Relaxed structures: In0.1875Ga0.8125As/Al0.5625Ga0.4375As on GaAs(001)

Each layer is strained to the substrate's lattice, and an alloy is one quasirandom cell.

A superlattice of the two layers (Al13As48Ga31In4), relaxed in r2SCAN:
96
Lattice="7.9917 0 0 0 7.9917 0 0 0 34.4311" pbc="T T T"
Ga 3.998 0 0.72
Ga 3.998 3.995 0.718
In 7.991 0.004 0.764
Ga 7.99 3.997 0.755
As 2.116 0.001 2.248
As 5.877 0.001 2.25
As 2.025 3.997 2.165
As 5.968 3.998 2.167
Ga 2.056 2.016 3.621
Ga 5.936 2.016 3.621
Ga 2.056 5.978 3.62
Ga 5.936 5.978 3.622
As 0 1.999 4.922
As 0.001 5.993 4.922
As 3.996 2.011 5.134
As 3.996 5.981 5.134
In 0 0 6.555
Ga 3.996 0 6.569
In 0 3.996 6.558
Ga 3.996 3.996 6.565
As 2.089 0 8.097
As 5.902 0 8.097
As 2.103 3.996 8.077
As 5.889 3.996 8.077
Ga 2.053 2.011 9.497
Ga 5.938 2.011 9.497
Ga 2.053 5.981 9.497
Ga 5.938 5.981 9.497
As 0 2.084 10.827
As 0 5.908 10.827
As 3.996 1.996 10.991
As 3.996 5.996 10.992
Ga 0 3.996 12.342
In 0 0 12.36
Ga 3.996 0 12.415
Ga 3.996 3.996 12.405
As 1.984 3.995 13.804
As 6.008 3.995 13.803
As 2.077 0 13.901
As 5.915 0 13.9
Ga 2.008 2.021 15.265
Ga 5.983 2.021 15.266
Ga 2.008 5.97 15.265
Ga 5.983 5.97 15.264
As 0 2.001 16.676
As 3.996 2.019 16.699
As 3.997 5.972 16.697
As 7.99 5.991 16.674
Al 0.001 3.998 18.092
Ga 3.996 3.997 18.13
Al 0.001 7.99 18.091
Al 3.995 7.989 18.095
As 1.997 0.002 19.512
As 5.994 -0.001 19.511
As 1.987 3.993 19.526
As 6.004 3.995 19.525
Al 1.997 1.997 20.939
Ga 5.995 1.997 20.941
Ga 1.997 5.993 20.938
Ga 5.994 5.993 20.939
As 0.002 1.993 22.358
As 3.994 1.993 22.356
As 0 5.999 22.359
As 3.996 5.998 22.356
Al 3.998 0 23.779
Al 7.99 0 23.78
Ga 3.997 3.997 23.769
Ga 7.99 3.998 23.77
As 1.998 0 25.192
As 5.994 0.001 25.193
As 1.998 3.995 25.195
As 5.994 3.993 25.196
Al 1.996 1.995 26.612
Al 5.996 1.994 26.617
Al 1.995 5.995 26.608
Ga 5.994 5.993 26.613
As 0.001 1.995 28.037
As 3.995 1.986 28.027
As 0.002 5.996 28.037
As 3.993 6.005 28.027
Al 0 3.997 29.45
Ga 3.998 3.997 29.426
Al 0 7.99 29.463
Al 3.997 7.99 29.468
As 2.013 3.993 30.849
As 1.996 0 30.886
As 5.996 0 30.887
As 5.979 3.995 30.85
Al 2.012 2.014 32.286
Ga 5.979 2.016 32.293
Ga 2.012 5.974 32.288
Ga 5.979 5.976 32.289
As 3.993 1.998 33.729
As 0.003 2.093 33.668
As -0.001 5.905 33.672
As 3.996 5.993 33.729
